Relaxed structures from a DFT study of interstitial N in Ga2O3 (C2/m)

They can include metastable forms and reference structures, such as a clean host or a free molecule. Learned potentials proposed many of the starting structures, and made any amorphous part.

A periodic cell (Ga68NO102, charge -1), relaxed in DD-r2SCAN (26.5% exact exchange):
171
Lattice="-3.3153 -4.5262 -11.2031 -1.3831 -12.0698 5.6015 -10.7797 6.0349 -5.6015" pbc="T T T"
Ga -13.424 -1.495 -15.157
Ga -13.368 1.538 -15.15
O -12.943 -4.535 -13.405
O -12.942 -1.505 -13.403
O -12.959 1.504 -13.382
Ga -10.103 -3.013 -12.846
Ga -10.103 0.003 -12.848
O -9.12 -4.522 -12.566
O -9.114 -1.505 -12.567
Ga -13.318 -3.02 -12.262
Ga -13.338 -6.018 -12.247
Ga -13.34 -0.02 -12.248
O -11.43 -6.032 -11.565
O -5.329 -4.511 -11.579
O -11.435 -3.019 -11.565
O -11.434 -0.002 -11.567
O -7.374 -6.018 -10.854
O -13.459 -7.537 -10.846
O -13.461 -4.533 -10.84
O -7.383 -3.02 -10.847
O -13.466 -1.506 -10.843
Ga -11.574 -10.558 -10.166
Ga -11.584 -7.533 -10.178
Ga -5.444 -5.98 -10.224
Ga -11.592 -4.531 -10.175
Ga -5.494 -2.998 -10.168
Ga -11.602 -1.515 -10.177
Ga -11.596 1.497 -10.182
O -3.541 -5.987 -9.905
O -9.693 -7.533 -9.85
O -9.692 -4.533 -9.836
O -9.706 -1.52 -9.841
O -9.704 1.499 -9.836
Ga -8.709 -3.022 -9.556
Ga -8.713 -9.048 -9.549
Ga -8.688 -6.035 -9.55
Ga -8.726 -0.011 -9.539
O -5.636 -7.43 -9.119
O -11.933 -12.059 -9.008
O -11.926 -9.046 -9.017
O -11.931 -6.036 -9.012
O -5.824 -4.499 -9.029
O -11.933 -3.024 -9.02
O -5.849 -1.504 -9.006
O -11.935 -0.004 -9.03
O -11.934 3.008 -9.031
O -8.232 -12.081 -7.779
O -6.757 -9.053 -7.775
O -8.229 -6.024 -7.786
O -8.249 -3.011 -7.797
O -8.251 0.001 -7.785
N -8.171 -9.051 -7.733
Ga -5.393 -13.55 -7.253
Ga -5.513 -10.494 -7.282
Ga -11.49 -9.049 -7.251
Ga -5.511 -7.615 -7.283
Ga -11.471 -6.033 -7.253
Ga -5.39 -4.559 -7.261
Ga -11.459 -3.018 -7.267
Ga -11.465 0.005 -7.274
Ga -11.465 3.017 -7.273
Ga -5.391 -1.521 -7.247
O -4.452 -12.025 -6.955
O -10.5 -10.555 -6.964
O -4.387 -9.055 -6.951
O -10.495 -7.547 -6.964
O -4.45 -6.084 -6.96
O -10.48 -4.527 -6.972
O -4.413 -3.033 -6.966
O -10.478 -1.508 -6.997
O -10.475 1.51 -6.996
O -10.478 4.531 -6.995
Ga -8.595 -13.585 -6.633
Ga -8.608 -10.588 -6.573
Ga -8.603 -7.517 -6.574
Ga -8.578 -4.519 -6.64
Ga -2.525 -3.025 -6.634
Ga -8.591 -1.506 -6.636
Ga -8.594 1.507 -6.618
O -6.723 -13.598 -5.954
O -12.811 -9.056 -5.962
O -12.799 -6.038 -5.96
O -6.713 -4.512 -5.958
O -6.717 -1.506 -5.958
O -6.721 1.508 -5.936
O -6.737 -10.643 -5.842
O -6.733 -7.464 -5.842
O -8.742 -3.029 -5.251
O -8.793 -12.095 -5.231
O -8.771 -9.054 -5.163
O -8.784 -6.016 -5.231
O -2.692 -4.529 -5.248
O -2.682 -1.509 -5.243
O -8.758 -0.004 -5.241
O -8.756 3.024 -5.234
Ga -12.975 -7.552 -4.567
Ga -6.873 -3.021 -4.574
Ga -6.895 0.001 -4.553
Ga -6.886 -12.063 -4.534
Ga -6.91 -9.051 -4.512
Ga -6.882 -6.037 -4.535
Ga -6.891 3.023 -4.548
O -11.009 -1.559 -4.304
O -11.041 1.508 -4.291
O -4.976 -15.073 -4.235
O -4.988 -12.076 -4.197
O -5.01 -9.053 -4.214
O -11.084 -7.555 -4.233
O -4.988 -6.02 -4.202
O -11.07 -4.54 -4.237
O -4.986 -3.009 -4.239
O -4.996 0.01 -4.237
Ga -4.016 -10.557 -3.959
Ga -4.022 -7.542 -3.963
Ga -10.054 -3.05 -3.951
Ga -4.01 -1.497 -3.953
Ga -10.112 -0.017 -3.956
Ga -3.992 -13.57 -3.943
Ga -10.109 -9.065 -3.912
Ga -10.099 -6.051 -3.939
Ga -4.002 -4.517 -3.944
O -7.248 -10.566 -3.356
O -7.241 -7.534 -3.353
O -7.226 -4.519 -3.403
O -7.223 -1.515 -3.412
O -7.231 1.512 -3.405
O -3.544 -13.587 -2.18
O -3.557 -10.564 -2.191
O -9.638 -9.054 -2.162
O -3.564 -7.554 -2.199
O -9.637 -6.034 -2.182
O -3.564 -4.517 -2.184
O -9.643 -3.013 -2.182
O -3.562 -1.494 -2.196
O -3.563 1.506 -2.189
Ga -6.773 -10.569 -1.614
Ga -6.758 -7.541 -1.612
Ga -6.756 -4.523 -1.644
Ga -6.783 -1.51 -1.645
O -11.87 -4.51 -1.365
O -5.78 -3.01 -1.358
O -5.788 -12.083 -1.345
O -5.789 -9.06 -1.333
O -5.774 -6.028 -1.338
Ga -3.894 -12.071 -1.04
Ga -3.896 -9.053 -1.044
Ga -9.974 -7.543 -1.022
Ga -3.87 -6.038 -1.038
Ga -9.974 -4.519 -1.036
Ga -3.875 -3.008 -1.031
Ga -3.908 0.002 -1.037
O -2.012 -9.07 -0.377
O -2.017 -6.046 -0.418
O -8.092 -4.517 -0.361
O -2.016 -3.001 -0.417
O -8.1 -7.54 -0.34
O -4.06 -10.568 0.36
O -4.053 -7.558 0.352
O -10.121 -6.012 0.354
O -4.037 -4.521 0.388
Ga -2.187 -10.577 1.043
Ga -2.131 -7.598 0.981
Ga -2.179 -4.525 1.078
O -6.373 -9.041 1.378
O -6.373 -6.04 1.36
Ga -5.391 -10.553 1.649
Ga -5.366 -7.539 1.659
O -2.319 -6.147 2.084
O -2.532 -12.081 2.188
O -2.516 -9.078 2.18
Ga -2.062 -12.059 3.945

A periodic cell (Ga68NO102, charge +1, net moment 2 μB), relaxed in r2SCAN:
171
Lattice="-3.3555 -4.5596 -11.2827 -1.3864 -12.1589 5.6413 -10.8701 6.0794 -5.6413" pbc="T T T"
Ga -13.537 1.523 -15.261
O -13.067 -4.559 -13.485
O -13.065 -1.526 -13.484
O -13.049 1.518 -13.499
Ga -10.186 -3.056 -12.933
Ga -10.199 -0.026 -12.935
O -9.193 -4.577 -12.645
O -9.192 -1.534 -12.642
Ga -13.414 -6.074 -12.334
Ga -13.419 -3.043 -12.326
Ga -13.407 -0.002 -12.342
O -11.531 -6.082 -11.636
O -5.398 -4.568 -11.644
O -11.523 -3.049 -11.634
O -11.528 -0.012 -11.637
O -13.589 -7.607 -10.922
O -7.446 -6.108 -10.926
O -13.581 -4.562 -10.924
O -7.452 -3.052 -10.923
O -13.581 -1.525 -10.93
Ga -8.988 -9.117 -10.306
Ga -5.547 -6.081 -10.258
Ga -11.733 -10.656 -10.215
Ga -11.738 -7.579 -10.22
Ga -11.685 -4.557 -10.235
Ga -5.568 -3.048 -10.23
Ga -11.697 -1.527 -10.235
Ga -11.693 1.518 -10.24
O -9.822 -7.58 -9.901
O -3.639 -6.077 -9.922
O -9.771 -4.58 -9.889
O -9.788 -1.534 -9.898
O -9.783 1.512 -9.894
Ga -8.759 -6.093 -9.599
Ga -8.79 -3.05 -9.621
Ga -8.822 -0.017 -9.565
O -12.05 -12.169 -9.063
O -12.044 -9.118 -9.071
O -5.837 -7.597 -9.106
O -12.061 -6.067 -9.068
O -5.922 -4.572 -9.084
O -12.046 -3.043 -9.074
O -5.906 -1.533 -9.065
O -12.033 -0.003 -9.083
O -12.027 3.042 -9.084
O -7.816 -9.121 -8.674
O -8.303 -3.028 -7.852
O -8.344 -12.151 -7.802
O -8.348 -6.092 -7.809
O -8.3 0.004 -7.819
N -8.514 -9.122 -7.667
Ga -5.455 -13.681 -7.303
Ga -5.444 -10.65 -7.303
Ga -11.577 -9.121 -7.301
Ga -5.441 -7.593 -7.311
Ga -11.597 -6.056 -7.298
Ga -5.447 -4.56 -7.316
Ga -11.576 -3.03 -7.303
Ga -5.439 -1.524 -7.294
Ga -11.539 0.005 -7.319
Ga -11.534 3.043 -7.319
O -4.457 -12.167 -7.007
O -10.606 -10.656 -6.978
O -4.467 -9.121 -7.007
O -10.614 -7.583 -6.982
O -4.455 -6.077 -7.011
O -10.583 -4.551 -7.005
O -4.449 -3.047 -7.017
O -10.565 -1.521 -7.023
O -10.55 1.523 -7.027
O -10.56 4.572 -7.025
Ga -8.669 -13.721 -6.69
Ga -8.672 -4.523 -6.7
Ga -2.533 -3.041 -6.703
Ga -8.664 -1.514 -6.677
Ga -8.653 1.524 -6.655
Ga -8.753 -10.767 -6.49
Ga -8.763 -7.478 -6.499
O -6.79 -13.677 -5.992
O -6.811 -10.632 -6.005
O -12.908 -9.118 -5.999
O -6.811 -7.608 -6.012
O -12.92 -6.07 -5.991
O -6.786 -4.568 -6.012
O -6.774 -1.521 -5.991
O -6.767 1.525 -5.98
O -2.697 -4.561 -5.318
O -8.835 -3.035 -5.289
O -2.709 -1.521 -5.292
O -8.822 -0.003 -5.268
O -8.822 3.046 -5.269
O -8.849 -12.2 -5.212
O -8.862 -9.116 -5.205
O -8.856 -6.045 -5.224
Ga -6.93 -12.178 -4.559
Ga -6.95 -9.12 -4.57
Ga -13.082 -7.596 -4.597
Ga -6.931 -6.073 -4.599
Ga -6.945 -3.021 -4.617
Ga -6.945 0.001 -4.572
Ga -6.93 3.038 -4.582
O -5.046 -15.2 -4.269
O -5.032 -12.158 -4.266
O -5.044 -9.128 -4.272
O -5.04 -6.084 -4.276
O -11.178 -4.548 -4.252
O -5.044 -3.035 -4.273
O -11.151 -1.53 -4.274
O -5.038 0.009 -4.267
O -11.134 1.519 -4.291
O -11.171 -7.592 -4.248
Ga -4.045 -4.557 -4.051
Ga -4.056 -13.683 -3.974
Ga -4.037 -10.639 -3.973
Ga -4.051 -7.611 -4.001
Ga -10.163 -3.042 -3.974
Ga -4.05 -1.512 -4.004
Ga -10.169 -0.007 -3.975
Ga -10.163 3.044 -3.975
Ga -10.207 -9.12 -3.919
Ga -10.209 -6.065 -3.926
O -7.322 -4.549 -3.481
O -7.289 -10.646 -3.427
O -7.272 -7.58 -3.425
O -7.287 -1.53 -3.419
O -7.291 1.521 -3.423
O -3.517 -4.563 -2.311
O -3.572 -13.677 -2.208
O -3.582 -10.634 -2.199
O -9.688 -9.116 -2.174
O -3.582 -7.617 -2.228
O -9.681 -6.067 -2.179
O -9.693 -3.045 -2.198
O -3.576 -1.511 -2.231
O -3.572 1.5 -2.203
Ga -6.886 -4.556 -1.736
Ga -6.827 -10.634 -1.65
Ga -6.821 -7.579 -1.642
Ga -6.824 -1.542 -1.643
O -5.838 -12.159 -1.373
O -5.841 -9.107 -1.366
O -11.972 -4.56 -1.376
O -5.836 -6.034 -1.348
O -5.834 -3.082 -1.344
Ga -3.86 -3.049 -1.153
Ga -3.861 -6.078 -1.149
Ga -3.931 -12.156 -1.047
Ga -3.936 -9.118 -1.034
Ga -10.046 -7.597 -1.027
Ga -10.067 -4.552 -1.032
Ga -3.934 -0.017 -1.038
O -2.043 -9.112 -0.358
O -2.01 -6.084 -0.387
O -2.009 -3.036 -0.39
O -8.163 -7.592 -0.345
O -8.138 -4.554 -0.345
O -4.028 -4.56 0.151
O -4.1 -10.632 0.361
O -4.09 -7.572 0.358
O -10.225 -6.067 0.365
Ga -2.192 -7.606 1.031
Ga -2.155 -4.563 1.015
Ga -2.219 -10.634 1.056
O -6.408 -9.098 1.399
O -6.462 -6.096 1.384
Ga -5.432 -10.632 1.667
Ga -5.398 -7.584 1.69
O -2.563 -12.158 2.207
O -2.576 -9.111 2.209
O -2.479 -6.086 2.181
Ga -2.094 -12.16 3.978

A periodic cell (Ga68NO102, net moment 1 μB), relaxed in r2SCAN:
171
Lattice="-3.3555 -4.5596 -11.2827 -1.3864 -12.1589 5.6413 -10.8701 6.0794 -5.6413" pbc="T T T"
Ga -13.548 -1.529 -15.255
Ga -13.549 1.521 -15.263
O -12.999 -4.6 -13.482
O -13.081 -1.539 -13.48
O -13.071 1.509 -13.492
Ga -10.195 -3.02 -12.966
Ga -10.189 0.01 -12.941
O -9.218 -4.541 -12.715
O -9.199 -1.508 -12.666
Ga -13.381 -6.105 -12.314
Ga -13.338 -3.084 -12.317
Ga -13.405 -0.005 -12.323
O -5.39 -4.496 -11.716
O -11.494 -6.096 -11.632
O -11.503 -3.031 -11.635
O -11.526 0 -11.64
O -7.515 -5.977 -11.05
O -7.453 -2.995 -10.953
O -13.552 -7.607 -10.919
O -13.523 -4.595 -10.892
O -13.573 -1.518 -10.907
Ga -5.555 -5.912 -10.409
Ga -5.555 -2.951 -10.258
Ga -11.691 -10.641 -10.223
Ga -11.658 -7.601 -10.23
Ga -11.662 -4.572 -10.21
Ga -11.683 -1.516 -10.23
Ga -11.699 1.521 -10.232
O -9.745 -7.593 -9.921
O -3.694 -6.085 -9.885
O -9.76 -4.547 -9.92
O -9.776 -1.508 -9.909
O -9.79 1.521 -9.902
Ga -8.785 -9.124 -9.614
Ga -8.748 -6.068 -9.634
Ga -8.774 -3.026 -9.633
Ga -8.782 0.009 -9.624
O -12.052 -12.156 -9.068
O -12.025 -9.117 -9.073
O -12.006 -6.092 -9.063
O -5.899 -4.442 -9.138
O -12.034 -3.035 -9.074
O -5.91 -1.467 -9.082
O -12.047 0.002 -9.074
O -12.054 3.038 -9.071
O -6.411 -6.89 -9.014
N -5.845 -8.063 -8.766
O -8.323 -3.03 -7.854
O -8.32 -12.146 -7.842
O -8.341 -9.105 -7.832
O -8.482 -6.051 -7.815
O -8.328 0.013 -7.849
Ga -5.471 -4.607 -7.361
Ga -5.424 -10.692 -7.293
Ga -11.582 -9.122 -7.296
Ga -11.547 -6.076 -7.292
Ga -11.58 -3.024 -7.301
Ga -5.433 -1.538 -7.313
Ga -11.561 0.005 -7.311
Ga -11.597 3.046 -7.296
O -4.418 -12.201 -7.007
O -10.582 -10.635 -7.006
Ga -5.306 -7.72 -6.991
O -10.599 -7.613 -6.973
O -4.447 -6.106 -6.997
O -10.604 -4.535 -6.98
O -4.466 -3.075 -7.037
O -10.578 -1.512 -7.014
O -10.595 1.533 -7.006
O -10.594 4.558 -6.998
O -4.349 -9.266 -6.841
Ga -8.677 -13.661 -6.694
Ga -8.669 -10.627 -6.679
Ga -8.689 -7.588 -6.671
Ga -8.69 -4.54 -6.676
Ga -2.562 -3.049 -6.696
Ga -8.662 -1.514 -6.7
Ga -8.677 1.523 -6.683
O -6.772 -13.653 -6.012
O -6.772 -10.626 -5.997
O -12.923 -9.129 -5.998
O -12.909 -6.085 -6.007
O -6.783 -4.583 -6.023
O -6.773 -1.525 -6.014
O -6.785 1.524 -5.999
O -6.791 -7.6 -5.912
O -8.833 -12.139 -5.284
O -8.841 -9.118 -5.264
O -8.84 -6.086 -5.256
O -2.711 -4.563 -5.28
O -8.827 -3.048 -5.287
O -2.713 -1.527 -5.304
O -8.825 -0.011 -5.294
O -8.852 3.047 -5.276
Ga -6.935 -12.122 -4.599
Ga -13.084 -7.613 -4.609
Ga -6.958 -6.078 -4.566
Ga -6.936 -3.044 -4.616
Ga -6.944 0 -4.603
Ga -6.956 3.046 -4.591
Ga -6.967 -9.103 -4.541
O -5.024 -15.178 -4.292
O -5.022 -12.14 -4.273
O -5.034 -3.045 -4.281
O -11.142 -1.55 -4.263
O -5.037 0.005 -4.282
O -11.125 1.475 -4.264
O -5.039 -9.098 -4.221
O -11.181 -7.605 -4.243
O -5.033 -6.087 -4.247
O -11.162 -4.575 -4.249
Ga -4.028 -13.664 -3.988
Ga -4.026 -10.62 -3.989
Ga -10.184 -9.121 -3.968
Ga -10.173 -6.095 -3.961
Ga -4.043 -4.56 -3.973
Ga -10.15 -3.067 -3.968
Ga -4.046 -1.52 -4.004
Ga -10.134 -0.04 -3.966
Ga -4.017 -7.592 -3.939
O -7.295 -1.526 -3.455
O -7.319 1.527 -3.45
O -7.303 -10.628 -3.421
O -7.322 -7.589 -3.389
O -7.293 -4.553 -3.438
O -3.578 -13.687 -2.213
O -3.568 -10.633 -2.209
O -9.714 -9.119 -2.195
O -3.554 -7.595 -2.176
O -9.705 -6.093 -2.189
O -3.569 -4.552 -2.195
O -9.668 -3.062 -2.2
O -3.56 -1.513 -2.243
O -3.587 1.546 -2.23
Ga -6.827 -10.647 -1.65
Ga -6.829 -4.559 -1.663
Ga -6.834 -1.519 -1.679
Ga -6.832 -7.601 -1.63
O -5.833 -12.168 -1.379
O -5.838 -9.123 -1.362
O -5.836 -6.079 -1.367
O -11.943 -4.569 -1.382
O -5.837 -3.039 -1.398
Ga -3.922 -12.162 -1.065
Ga -3.937 -3.016 -1.055
Ga -3.965 0.031 -1.111
Ga -3.932 -9.125 -1.038
Ga -10.063 -7.605 -1.033
Ga -3.934 -6.074 -1.033
Ga -10.04 -4.569 -1.034
O -2.029 -6.092 -0.361
O -2.039 -9.123 -0.348
O -8.173 -7.602 -0.339
O -8.155 -4.574 -0.349
O -2.052 -3.005 -0.316
O -4.094 -10.644 0.346
O -4.091 -7.607 0.366
O -10.23 -6.085 0.371
O -4.088 -4.561 0.365
Ga -2.198 -10.663 1.031
Ga -2.167 -4.681 1.014
Ga -2.191 -7.664 1.06
O -6.43 -9.111 1.373
O -6.422 -6.083 1.382
Ga -5.434 -10.631 1.64
Ga -5.426 -7.599 1.669
O -2.566 -12.172 2.183
O -2.56 -9.167 2.21
O -2.527 -6.19 2.221
Ga -2.061 -12.154 3.933
Ga -2.073 -9.139 3.975

A periodic cell (Ga68NO102, charge -1), relaxed in r2SCAN:
171
Lattice="-3.3555 -4.5596 -11.2827 -1.3864 -12.1589 5.6413 -10.8701 6.0794 -5.6413" pbc="T T T"
Ga -13.548 -1.506 -15.261
Ga -13.49 1.55 -15.256
O -13.052 -4.569 -13.499
O -13.052 -1.516 -13.497
O -13.066 1.516 -13.476
Ga -10.198 -3.035 -12.94
Ga -10.198 0.003 -12.941
O -9.207 -4.555 -12.657
O -9.2 -1.516 -12.659
Ga -13.457 -6.063 -12.335
Ga -13.44 -3.043 -12.35
Ga -13.459 -0.019 -12.337
O -5.385 -4.543 -11.66
O -11.532 -6.076 -11.645
O -11.538 -3.041 -11.646
O -11.538 -0.002 -11.647
O -13.577 -7.592 -10.926
O -7.445 -6.063 -10.934
O -13.581 -4.566 -10.92
O -7.455 -3.042 -10.926
O -13.585 -1.518 -10.923
Ga -5.497 -6.023 -10.297
Ga -11.698 1.508 -10.254
Ga -11.676 -10.636 -10.238
Ga -11.686 -7.589 -10.249
Ga -11.695 -4.564 -10.246
Ga -5.549 -3.02 -10.239
Ga -11.705 -1.526 -10.249
O -3.58 -6.03 -9.974
O -9.781 -7.589 -9.918
O -9.78 -4.567 -9.904
O -9.794 -1.531 -9.91
O -9.792 1.511 -9.905
Ga -8.792 -9.115 -9.615
Ga -8.767 -6.08 -9.615
Ga -8.789 -3.044 -9.623
Ga -8.807 -0.011 -9.605
O -5.695 -7.483 -9.185
O -12.047 -12.148 -9.072
O -12.039 -9.113 -9.083
O -12.045 -6.08 -9.077
O -5.89 -4.532 -9.094
O -12.047 -3.047 -9.085
O -5.915 -1.515 -9.07
O -12.049 -0.004 -9.095
O -12.047 3.03 -9.096
O -8.314 -3.033 -7.852
O -8.296 -12.17 -7.834
N -8.246 -9.118 -7.786
O -6.814 -9.12 -7.835
O -8.293 -6.069 -7.841
O -8.316 0.001 -7.84
Ga -5.444 -13.652 -7.307
Ga -5.564 -10.575 -7.333
Ga -11.589 -9.116 -7.305
Ga -5.562 -7.668 -7.335
Ga -11.569 -6.077 -7.307
Ga -5.44 -4.591 -7.315
Ga -11.557 -3.041 -7.321
Ga -5.442 -1.531 -7.3
Ga -11.564 0.005 -7.329
Ga -11.564 3.039 -7.327
O -10.568 -1.519 -7.05
O -4.495 -12.116 -7.006
O -10.591 -10.632 -7.016
O -4.432 -9.122 -7.002
O -10.586 -7.603 -7.017
O -4.493 -6.127 -7.012
O -10.57 -4.561 -7.024
O -4.456 -3.054 -7.018
O -10.565 1.521 -7.049
O -10.568 4.563 -7.048
Ga -8.67 -13.685 -6.682
Ga -8.653 -4.552 -6.689
Ga -2.554 -3.046 -6.682
Ga -8.666 -1.517 -6.684
Ga -8.67 1.518 -6.666
Ga -8.684 -10.667 -6.619
Ga -8.679 -7.571 -6.62
O -6.782 -13.697 -5.994
O -12.917 -9.123 -6.002
O -12.905 -6.082 -6
O -6.772 -4.546 -5.999
O -6.776 -1.517 -5.998
O -6.78 1.519 -5.975
O -6.795 -10.721 -5.879
O -6.791 -7.521 -5.879
O -8.868 -12.184 -5.269
O -8.859 -6.061 -5.271
O -2.72 -4.562 -5.288
O -8.816 -3.052 -5.292
O -2.71 -1.52 -5.282
O -8.833 -0.005 -5.281
O -8.831 3.046 -5.273
O -8.846 -9.121 -5.201
Ga -6.945 -12.152 -4.564
Ga -13.08 -7.608 -4.598
Ga -6.941 -6.081 -4.565
Ga -6.932 -3.043 -4.606
Ga -6.954 0.001 -4.584
Ga -6.95 3.045 -4.579
Ga -6.969 -9.118 -4.541
O -5.02 -15.184 -4.264
O -11.175 -7.612 -4.262
O -11.161 -4.574 -4.265
O -5.029 -3.032 -4.267
O -11.098 -1.572 -4.333
O -5.041 0.01 -4.264
O -11.132 1.52 -4.32
O -5.032 -12.165 -4.224
O -5.054 -9.12 -4.24
O -5.032 -6.065 -4.23
Ga -4.028 -13.67 -3.969
Ga -4.052 -10.635 -3.984
Ga -4.057 -7.598 -3.988
Ga -10.182 -6.096 -3.965
Ga -4.038 -4.551 -3.97
Ga -10.136 -3.073 -3.977
Ga -4.046 -1.508 -3.979
Ga -10.195 -0.017 -3.981
Ga -10.192 -9.132 -3.937
O -7.318 -10.645 -3.379
O -7.311 -7.589 -3.376
O -7.295 -4.552 -3.428
O -7.292 -1.527 -3.437
O -7.301 1.523 -3.429
O -3.564 -13.686 -2.195
O -3.578 -10.642 -2.205
O -9.706 -9.121 -2.177
O -3.584 -7.609 -2.214
O -9.705 -6.08 -2.197
O -3.585 -4.551 -2.199
O -9.71 -3.036 -2.197
O -3.583 -1.505 -2.211
O -3.584 1.517 -2.204
Ga -6.81 -4.556 -1.658
Ga -6.837 -1.521 -1.66
Ga -6.827 -10.647 -1.627
Ga -6.812 -7.596 -1.625
O -5.834 -12.172 -1.356
O -11.963 -4.545 -1.377
O -5.826 -3.031 -1.371
O -5.835 -9.127 -1.344
O -5.82 -6.072 -1.35
Ga -3.927 -9.12 -1.052
Ga -3.925 -12.16 -1.048
Ga -10.053 -7.599 -1.03
Ga -3.901 -6.082 -1.046
Ga -10.051 -4.553 -1.045
Ga -3.906 -3.03 -1.04
Ga -3.94 0.002 -1.046
O -2.027 -9.138 -0.378
O -2.032 -6.089 -0.419
O -8.154 -4.551 -0.362
O -2.031 -3.024 -0.418
O -8.162 -7.597 -0.34
O -4.091 -10.646 0.361
O -4.084 -7.613 0.352
O -10.199 -6.056 0.354
O -4.069 -4.554 0.387
Ga -2.145 -7.655 0.988
Ga -2.202 -10.656 1.052
Ga -2.194 -4.558 1.085
O -6.421 -9.108 1.391
O -6.42 -6.086 1.372
Ga -5.43 -10.631 1.664
Ga -5.404 -7.595 1.673
O -2.337 -6.194 2.098
O -2.558 -12.17 2.203
O -2.541 -9.145 2.195
Ga -2.072 -12.149 3.97
